Relaxed structures from a DFT study of interstitial Ni at the As core of the 90° Shockley partial in GaAs (F-43m)

They can include metastable forms and reference structures, such as a clean host or a free molecule. Learned potentials proposed many of the starting structures, and made any amorphous part.

The defect in the dipole's cell (As288Ga288Ni, charge -2), relaxed in r2SCAN:
577
Lattice="19.6274 -19.6999 0.0151 21.968 19.6999 -0.0305 0 0 16.0337" pbc="T T T"
As 20.45 -16.827 0.039
Ga 22.734 -15.996 0.029
As 15.685 -13.538 0.023
As 22.633 -13.538 0.017
Ga 18.003 -12.715 0.022
Ga 24.912 -12.677 0.004
As 10.98 -10.261 0.024
As 17.968 -10.252 0.014
Ga 20.287 -9.436 0.009
As 20.317 -6.977 0.006
Ga 22.634 -6.154 -0.001
Ga 29.513 -6.194 0.004
Ga 8.595 -6.118 0.022
Ga 15.696 -6.141 0.004
As 36.238 -3.793 0.002
As 8.504 -3.661 0.025
As 22.747 -3.695 -0.005
As 29.575 -3.741 -0.008
Ga 3.82 -2.872 0.034
Ga 18.178 -2.866 -0.001
As 18.521 -0.422 -0.002
As 38.272 -0.437 0.007
As 35.468 2.807 0.022
As 21.132 2.874 -0.009
Ga 37.77 3.698 0.015
Ga 16.639 3.76 -0.006
As 30.611 6.068 -0.007
As 16.71 6.195 -0.005
As 23.58 6.161 -0.009
Ga 32.943 6.943 -0.006
Ga 19.003 7.001 -0.007
Ga 25.913 6.971 -0.007
As 19.021 9.446 0
As 25.947 9.433 -0.004
Ga 14.431 10.222 0.007
Ga 21.321 10.265 -0.004
Ga 28.274 10.258 0.004
As 14.404 12.657 0.038
As 21.284 12.716 0.003
As 28.247 12.723 -0.003
Ga 16.694 13.474 -0.005
Ga 23.587 13.538 0
As 23.486 15.991 0.004
Ga 18.862 16.798 0.004
As 3.496 -0.418 0.113
Ga 1.17 0.417 0.079
Ga 7.916 0.397 0.067
Ga 31.9 -3.021 0.175
Ga 13.884 0.623 0.27
As 32.507 -0.663 0.75
Ga 11.644 0.612 1.306
As 34.759 -0.629 1.845
Ga 12.176 -6.052 1.948
As 12.237 -3.569 1.856
As 28.759 -0.472 1.899
Ga 24.307 0.422 1.929
As 10.971 2.933 1.897
Ga 8.707 7.012 1.944
As 16.996 -16.823 2.043
Ga 19.295 -15.991 2.04
As 19.174 -13.536 2.024
As 26.051 -13.507 1.992
Ga 14.471 -12.754 2.025
Ga 21.478 -12.717 2.017
As 14.464 -10.268 2.015
As 21.439 -10.261 2.01
As 28.307 -10.259 1.984
Ga 30.617 -9.506 1.993
Ga 9.818 -9.395 2.029
Ga 16.797 -9.437 2.019
Ga 23.741 -9.433 2.006
As 30.607 -7.084 1.995
As 16.833 -6.967 2.021
As 23.765 -6.982 2
As 9.828 -6.901 2.02
Ga 19.169 -6.154 2.011
Ga 26.071 -6.172 1.991
As 5.032 -3.675 2.044
As 19.292 -3.693 2.014
As 26.159 -3.717 1.98
Ga 35.128 -3.048 2.035
Ga 21.627 -2.859 1.995
Ga 28.468 -2.93 1.984
Ga 14.677 -2.807 1.98
As 21.951 -0.41 1.983
Ga 17.492 0.417 2.028
Ga 39.296 0.421 2.029
As 4.25 2.868 2.017
As 17.711 2.875 2
As 24.634 2.869 1.973
Ga 34.162 3.55 2.006
Ga 20.014 3.705 1.999
Ga 27.018 3.656 1.973
Ga 6.5 3.753 1.97
Ga 13.212 3.825 1.966
As 27.092 6.129 1.986
As 34.103 6.061 1.996
As 13.272 6.242 1.995
As 20.124 6.161 2
Ga 29.446 6.925 2.007
Ga 15.575 6.995 2
Ga 22.436 6.987 1.998
As 15.58 9.428 2.011
As 22.471 9.444 2.004
As 29.466 9.419 2
Ga 17.87 10.252 2.009
Ga 24.788 10.267 2.002
As 17.829 12.695 2.018
As 24.763 12.727 2.007
Ga 20.116 13.526 2.009
Ga 27.081 13.564 2.009
As 20.008 15.976 2.013
Ga 22.288 16.813 2.006
As 21.986 19.271 2.02
Ga 32.899 -6.317 2.096
Ga 7.351 -2.795 2.076
As 15.205 -0.397 2.059
Ga 4.677 0.421 2.097
As 31.702 2.761 2.065
As 32.872 -3.901 2.194
As 7.055 -0.34 2.219
Ga 31.023 0.377 2.349
As 11.755 -0.361 3.635
Ga 11.19 -2.75 3.917
Ga 27.662 0.374 3.901
Ga 9.862 3.801 3.928
As 9.85 6.231 3.94
As 20.449 -16.829 4.042
Ga 22.737 -16 4.036
As 15.677 -13.549 4.027
As 22.622 -13.548 4.022
Ga 17.998 -12.725 4.025
Ga 24.911 -12.725 4.011
As 10.982 -10.266 4.027
As 17.968 -10.263 4.019
As 24.864 -10.279 4.007
Ga 27.159 -9.479 3.993
Ga 13.304 -9.392 4.01
Ga 20.286 -9.444 4.013
As 20.32 -6.986 4.008
As 27.152 -7.048 3.995
As 13.321 -6.901 3.987
Ga 29.463 -6.332 3.996
Ga 22.632 -6.156 4.001
Ga 15.675 -6.11 4.023
Ga 8.675 -6.007 4.032
As 29.452 -3.922 3.972
As 22.745 -3.701 3.991
As 15.77 -3.642 4.031
As 8.704 -3.499 4.04
Ga 3.787 -2.88 4.036
Ga 25.06 -2.877 3.979
Ga 18.15 -2.847 4.015
As 3.454 -0.425 4.04
As 25.343 -0.426 3.96
As 38.104 -0.433 3.973
Ga 1.131 0.413 4.037
Ga 14.051 0.4 4.046
Ga 20.855 0.422 4.017
Ga 35.721 0.394 3.994
As 28.153 2.812 3.998
As 35.419 2.845 4.008
As 14.283 2.874 3.955
As 21.151 2.873 3.995
As 7.581 2.995 3.998
Ga 16.575 3.693 3.997
Ga 23.488 3.699 3.983
Ga 37.753 3.688 4.001
As 16.678 6.149 4.006
As 30.596 6.099 4.042
As 23.598 6.161 3.993
Ga 32.946 6.936 4.006
Ga 12.139 7.019 3.998
Ga 18.977 6.974 4.004
Ga 25.934 6.977 3.991
As 12.131 9.441 4
As 19.005 9.426 4.013
As 25.973 9.449 3.998
Ga 14.442 10.195 4.029
Ga 21.305 10.256 4.008
Ga 28.306 10.29 4
As 21.268 12.709 4.015
As 28.31 12.776 4.002
Ga 16.684 13.495 4.035
Ga 23.57 13.532 4.008
As 23.459 15.985 4.011
Ga 18.845 16.813 4.014
As 36.224 -3.761 4.078
As 18.508 -0.403 4.073
Ga 30.577 3.613 4.068
As 14.423 12.614 4.067
Ga 31.676 -3.054 4.17
Ga 8.086 0.608 4.303
As 31.138 -0.649 4.59
Ga 10.319 0.603 5.337
As 28.87 -0.641 5.759
As 10.947 2.927 5.911
As 16.965 -16.829 6.042
Ga 19.272 -16.005 6.04
As 19.162 -13.546 6.033
As 26.046 -13.509 6.028
Ga 14.51 -12.708 6.033
Ga 21.467 -12.729 6.027
As 21.427 -10.272 6.02
As 28.306 -10.266 5.996
As 14.485 -10.237 6.012
Ga 30.608 -9.485 6.018
Ga 9.821 -9.399 6.032
Ga 16.814 -9.426 6.021
Ga 23.727 -9.449 6.008
As 30.594 -7.064 6.022
As 16.849 -6.965 6.012
As 23.744 -6.999 6.007
As 9.829 -6.906 6.033
Ga 19.181 -6.153 6.012
Ga 26.049 -6.208 6
Ga 12.174 -6.053 6.011
As 26.104 -3.762 5.989
As 5.006 -3.705 6.026
As 19.306 -3.698 6.004
As 12.226 -3.565 6.009
Ga 28.406 -3.039 5.959
Ga 21.641 -2.866 6
Ga 7.31 -2.815 6.023
As 21.972 -0.419 6.007
As 34.746 -0.438 6.026
Ga 24.293 0.427 5.983
Ga 39.231 0.408 6.01
As 4.241 2.872 6.028
As 17.688 2.87 6.005
As 24.619 2.874 5.993
Ga 13.234 3.722 5.97
Ga 20.005 3.691 5.993
Ga 26.987 3.679 5.98
Ga 34.243 3.679 6.048
Ga 6.503 3.752 6.026
As 27.084 6.147 6.002
As 34.158 6.147 6.013
As 13.259 6.17 5.989
As 20.121 6.151 6.003
Ga 8.71 6.999 5.961
Ga 15.555 6.972 6.015
Ga 22.435 6.977 5.996
Ga 29.43 6.966 6.029
As 15.572 9.412 6.038
As 22.469 9.434 6.005
As 29.46 9.445 6.014
Ga 17.862 10.246 6.02
Ga 24.785 10.254 6.001
As 17.824 12.692 6.037
As 24.754 12.712 6.005
Ga 20.107 13.539 6.018
Ga 27.069 13.541 6
As 20 15.993 6.025
Ga 22.283 16.825 6.015
As 21.973 19.283 6.007
Ga 32.89 -6.282 6.068
As 32.837 -3.865 6.122
Ga 35.037 -2.895 6.056
Ga 14.635 -2.778 6.058
As 6.763 -0.405 6.103
Ga 4.484 0.409 6.071
Ga 17.314 0.424 6.069
As 31.899 2.844 6.072
As 14.923 -0.327 6.198
Ga 32.424 0.442 6.299
As 10.207 -0.388 7.642
Ga 10.815 -2.776 7.918
As 25.472 -0.431 7.929
Ga 27.875 0.37 7.881
Ga 9.876 3.775 7.929
As 20.436 -16.832 8.046
Ga 22.723 -16.005 8.04
As 15.686 -13.537 8.04
As 22.621 -13.549 8.031
Ga 18.001 -12.715 8.039
Ga 24.9 -12.692 8.019
As 10.983 -10.257 8.04
As 17.969 -10.252 8.031
As 24.863 -10.254 8.016
Ga 27.164 -9.463 8
Ga 13.316 -9.417 8.02
Ga 20.286 -9.438 8.026
As 20.316 -6.978 8.022
As 27.162 -7.029 8.007
As 13.353 -6.943 7.994
Ga 29.461 -6.258 8.02
Ga 22.632 -6.157 8.015
Ga 8.597 -6.119 8.038
Ga 15.7 -6.138 8.019
As 29.469 -3.838 7.994
As 8.506 -3.662 8.042
As 15.825 -3.682 8.012
As 22.747 -3.697 8.009
Ga 3.815 -2.87 8.043
Ga 18.183 -2.867 8.014
Ga 25.067 -2.872 7.996
As 18.524 -0.422 8.012
As 38.164 -0.425 8.033
Ga 20.846 0.42 7.993
As 28.171 2.823 7.969
As 35.452 2.82 8.033
As 7.636 2.878 8.006
As 21.128 2.871 8
As 14.36 3.005 8.007
Ga 30.576 3.592 8.04
Ga 23.458 3.703 7.987
Ga 37.751 3.695 8.025
Ga 16.64 3.759 8.013
As 30.607 6.092 8.022
As 9.844 6.209 7.961
As 16.71 6.194 8.018
As 23.581 6.159 8.004
Ga 32.951 6.948 8.022
Ga 12.14 6.992 7.99
Ga 19.004 7.001 8.01
Ga 25.914 6.972 8.002
As 12.133 9.422 7.999
As 19.022 9.446 8.019
As 25.948 9.434 8.009
Ga 14.424 10.237 8.038
Ga 21.32 10.269 8.01
Ga 28.275 10.259 8.018
As 21.281 12.721 8.016
As 28.249 12.723 8.013
Ga 16.66 13.531 8.029
Ga 23.584 13.542 8.011
As 23.48 15.996 8.012
Ga 18.819 16.821 8.025
As 36.18 -3.726 8.06
Ga 31.726 -3.006 8.111
As 3.469 -0.419 8.11
Ga 35.799 0.335 8.127
Ga 1.128 0.41 8.061
Ga 7.918 0.397 8.082
As 14.386 12.675 8.079
Ga 13.884 0.624 8.287
As 32.207 -0.692 8.361
Ga 11.645 0.614 9.325
As 12.239 -3.569 9.873
Ga 24.31 0.413 9.944
As 10.972 2.935 9.915
As 19.173 -13.539 10.04
As 26.051 -13.506 10.008
Ga 14.495 -12.726 10.046
Ga 21.474 -12.722 10.034
As 21.434 -10.267 10.028
As 28.309 -10.253 10.001
As 14.478 -10.247 10.033
Ga 30.619 -9.487 10.015
Ga 9.822 -9.394 10.047
Ga 16.808 -9.425 10.037
Ga 23.733 -9.442 10.024
As 30.606 -7.064 10.016
As 16.84 -6.958 10.039
As 23.751 -6.993 10.02
As 9.829 -6.901 10.038
Ga 26.054 -6.191 10.011
Ga 12.177 -6.051 9.965
Ga 19.174 -6.149 10.029
As 19.297 -3.69 10.031
As 26.125 -3.742 10.007
Ga 28.427 -2.972 9.996
Ga 21.633 -2.859 10.014
Ga 14.679 -2.808 9.996
As 28.719 -0.534 9.957
As 21.953 -0.412 9.998
Ga 17.493 0.414 10.043
Ga 39.296 0.413 10.025
As 31.825 2.823 10.036
As 4.245 2.869 10.029
As 17.712 2.872 10.015
As 24.602 2.864 9.981
Ga 34.242 3.6 10.048
Ga 20.015 3.702 10.012
Ga 26.964 3.662 9.971
Ga 6.496 3.753 9.984
Ga 13.213 3.827 9.984
As 27.085 6.134 9.999
As 34.141 6.097 10.02
As 13.272 6.246 10.014
As 20.127 6.158 10.013
Ga 29.437 6.943 10.021
Ga 8.707 7.017 9.962
Ga 15.574 7.002 10.021
Ga 22.437 6.987 10.01
As 15.578 9.437 10.033
As 22.473 9.445 10.015
As 29.463 9.431 10.021
Ga 17.867 10.263 10.02
Ga 24.788 10.27 10.014
As 17.824 12.708 10.023
As 24.763 12.73 10.018
Ga 20.112 13.536 10.019
Ga 27.081 13.567 10.022
As 20.004 15.982 10.015
Ga 22.283 16.815 10.012
As 21.987 19.272 10.019
As 16.986 -16.826 10.053
Ga 19.282 -15.996 10.05
Ga 32.874 -6.199 10.111
As 5.03 -3.673 10.055
Ga 7.349 -2.794 10.089
Ga 35.082 -2.803 10.068
As 15.206 -0.398 10.075
As 34.622 -0.419 10.11
Ga 31.016 0.319 10.12
Ga 4.664 0.421 10.097
As 32.834 -3.766 10.155
As 7.046 -0.339 10.228
As 11.755 -0.361 11.652
Ga 11.19 -2.75 11.934
Ga 27.643 0.383 11.914
Ga 35.958 0.38 11.928
Ga 30.461 3.692 11.941
Ga 9.861 3.806 11.945
As 15.699 -13.534 12.046
As 22.624 -13.547 12.039
Ga 18.011 -12.713 12.044
Ga 24.913 -12.722 12.027
As 10.983 -10.264 12.048
As 17.976 -10.254 12.037
As 24.868 -10.275 12.024
Ga 27.163 -9.47 12.01
Ga 13.307 -9.388 12.029
Ga 20.291 -9.439 12.033
As 20.321 -6.982 12.029
As 27.159 -7.038 12.015
As 13.321 -6.898 12.005
Ga 29.468 -6.306 12.016
Ga 22.633 -6.155 12.023
Ga 15.677 -6.108 12.041
Ga 8.674 -6.005 12.049
As 29.455 -3.892 12.001
As 22.744 -3.701 12.018
As 36.235 -3.735 12.031
As 15.77 -3.641 12.048
Ga 3.788 -2.88 12.048
Ga 25.059 -2.88 12.01
Ga 18.151 -2.848 12.032
As 3.462 -0.423 12.049
As 25.33 -0.427 11.988
Ga 1.143 0.416 12.037
Ga 20.852 0.421 12.032
Ni 31.397 1.558 12.023
As 28.082 2.829 11.99
As 35.479 2.834 12.048
As 14.285 2.873 11.971
As 21.143 2.872 12.013
As 7.579 2.998 12.014
Ga 16.578 3.691 12.013
Ga 23.476 3.701 11.999
Ga 37.771 3.704 12.026
As 16.681 6.146 12.02
As 9.851 6.238 11.958
As 23.594 6.163 12.008
Ga 32.977 6.939 12.026
Ga 12.141 7.029 12.016
Ga 18.98 6.972 12.016
Ga 25.927 6.985 12.003
As 19.009 9.424 12.018
As 12.133 9.454 12.019
As 25.97 9.455 12.013
Ga 14.435 10.236 12.038
Ga 21.308 10.256 12.02
Ga 28.302 10.296 12.021
As 21.271 12.708 12.022
As 28.308 12.782 12.019
Ga 16.687 13.526 12.031
Ga 23.572 13.532 12.02
As 23.461 15.985 12.019
Ga 18.869 16.82 12.031
As 20.445 -16.828 12.055
Ga 22.733 -15.999 12.051
As 8.701 -3.497 12.056
As 18.507 -0.404 12.089
As 38.285 -0.426 12.068
Ga 14.052 0.399 12.062
As 30.605 6.128 12.064
As 14.415 12.667 12.062
Ga 31.664 -2.971 12.172
Ga 8.079 0.61 12.314
As 31.154 -0.581 12.899
Ga 10.315 0.603 13.35
As 28.822 -0.614 13.807
As 10.945 2.927 13.925
As 26.05 -13.502 14.045
Ga 14.512 -12.712 14.044
Ga 21.477 -12.722 14.046
As 21.434 -10.266 14.039
As 28.314 -10.253 14.014
As 14.485 -10.24 14.03
Ga 30.615 -9.466 14.037
Ga 16.814 -9.427 14.038
Ga 23.735 -9.442 14.027
As 16.848 -6.966 14.031
As 23.752 -6.994 14.028
As 30.611 -7.038 14.039
Ga 19.179 -6.153 14.031
Ga 26.057 -6.201 14.021
Ga 12.172 -6.053 14.029
As 26.12 -3.758 14.021
As 5.003 -3.702 14.043
As 19.301 -3.698 14.025
As 12.225 -3.565 14.026
Ga 28.419 -3.017 13.994
Ga 21.635 -2.866 14.022
Ga 35.114 -2.92 14.037
Ga 7.308 -2.814 14.04
As 34.913 -0.467 13.972
As 21.959 -0.419 14.027
Ga 24.274 0.432 14
Ga 39.378 0.428 14.047
As 4.24 2.875 14.044
As 17.69 2.869 14.023
As 24.602 2.878 14.012
Ga 13.234 3.721 13.985
Ga 20.007 3.692 14.015
Ga 26.959 3.694 13.995
Ga 34.275 3.654 14.043
Ga 6.502 3.756 14.043
As 34.163 6.131 14.037
As 13.26 6.169 14.002
As 20.121 6.152 14.02
As 27.073 6.156 14.016
Ga 8.713 7.009 13.979
Ga 15.555 6.976 14.023
Ga 22.434 6.977 14.014
As 15.573 9.418 14.036
As 22.468 9.435 14.021
As 29.458 9.445 14.032
Ga 17.868 10.239 14.023
Ga 24.784 10.255 14.02
As 17.838 12.681 14.023
As 24.752 12.713 14.022
Ga 20.122 13.528 14.033
Ga 27.067 13.544 14.018
As 20.024 15.978 14.034
Ga 22.304 16.82 14.035
As 16.989 -16.824 14.07
Ga 19.287 -15.996 14.065
As 19.174 -13.538 14.052
Ga 9.819 -9.397 14.051
As 9.827 -6.904 14.051
Ga 32.903 -6.24 14.079
As 32.873 -3.805 14.119
Ga 14.633 -2.779 14.075
As 6.762 -0.403 14.119
Ga 4.482 0.411 14.089
Ga 17.314 0.424 14.086
As 31.985 2.694 14.097
Ga 29.419 6.965 14.057
As 22.073 19.284 14.053
As 14.923 -0.328 14.215
Ga 32.683 0.358 14.539
As 10.204 -0.387 15.657
Ga 10.813 -2.775 15.935
As 25.454 -0.423 15.947
Ga 27.838 0.402 15.888
Ga 9.875 3.774 15.944
As 24.882 -10.234 16.033
Ga 13.312 -9.422 16.037
Ga 27.187 -9.432 16.018
As 27.205 -6.986 16.025
As 13.35 -6.946 16.012
As 15.821 -3.684 16.03
Ga 25.067 -2.866 16.015
Ga 20.84 0.424 16.014
Ga 35.959 0.357 15.98
As 28.174 2.841 15.963
As 7.634 2.878 16.023
As 14.36 3.004 16.022
Ga 30.602 3.561 16.012
Ga 23.466 3.705 16.018
As 9.845 6.208 15.977
Ga 12.141 6.988 16.003
As 12.136 9.417 16.01
